Relaxed point defects in RbTeTaO6 (Imma)

Each is one defect in a periodic cell, named by the atoms that it adds and removes. Nearby atoms may have rearranged, and its site needn't be the most stable one. Unless it was free, the lattice is the bulk crystal's, which may come from another functional.

One O vacancy (O47Rb8Ta8Te8), relaxed in HSE06:
71
Lattice="-7.3223 -7.1987 0 0 -14.3973 0 -7.3223 -7.1987 10.2755" pbc="T T T"
Te -0.025 -7.213 0.017
Te -0.076 -3.607 0.018
Te -7.343 -21.54 0.072
O -7.328 -16.222 0.718
O -7.448 -9.066 0.752
O -1.729 -13.965 1.101
O -6.014 -18.52 1.181
Rb -3.688 -16.145 1.207
Rb -3.571 -9.181 1.222
O -1.513 -4.095 1.188
O -6.042 -14.028 1.324
O -6.085 -11.217 1.316
O -1.396 -11.173 1.273
O -1.428 -6.866 1.255
O -3.841 -5.584 1.842
O -3.798 -12.514 1.91
Ta -1.955 -12.659 2.468
Ta -1.929 -5.45 2.523
Ta -5.593 -12.588 2.622
Ta -5.517 -19.652 2.691
O -7.356 -20.086 2.943
O -7.469 -12.61 3.237
O -9.698 -21.219 3.847
O -9.826 -11.221 3.787
O -9.671 -18.423 3.862
O -5.177 -18.32 3.935
O -9.735 -14.024 3.852
O -5.083 -14.001 3.917
O -5.103 -11.225 3.949
O -5.131 -6.789 3.872
Rb -7.47 -16.041 3.956
Rb -7.381 -9.008 3.993
O -3.719 -16.204 4.437
O -3.722 -9.012 4.398
Te -3.693 -14.394 5.146
Te -3.675 -10.808 5.144
Te -3.748 -7.219 5.122
Te -11.008 -25.177 5.183
O -11.091 -12.595 5.814
O -10.965 -19.806 5.871
O -9.624 -22.023 6.36
O -9.601 -17.565 6.354
O -5.045 -17.604 6.422
O -9.677 -14.76 6.362
O -5.032 -14.776 6.42
O -9.599 -10.436 6.357
O -4.989 -10.42 6.432
O -5.089 -7.609 6.365
Rb -7.345 -19.844 6.511
Rb -7.255 -12.515 6.514
O -7.325 -16.155 7.048
O -7.323 -9.061 7.017
Ta -12.817 -23.376 7.743
Ta -9.165 -16.155 7.67
Ta -9.119 -8.987 7.712
Ta -12.827 -16.193 7.771
O -10.979 -23.397 8.351
O -10.985 -16.169 8.358
Rb -10.957 -12.59 8.947
O -13.322 -24.776 9.023
O -8.602 -22.033 8.994
Rb -10.922 -19.841 9.028
O -8.766 -17.508 9.04
O -13.269 -14.762 8.963
O -8.678 -14.754 8.997
O -8.716 -10.454 8.974
O -13.271 -21.988 9.069
O -13.316 -17.596 9.069
O -7.507 -19.72 9.441
O -7.33 -12.609 9.592
Te -7.395 -18.006 10.235
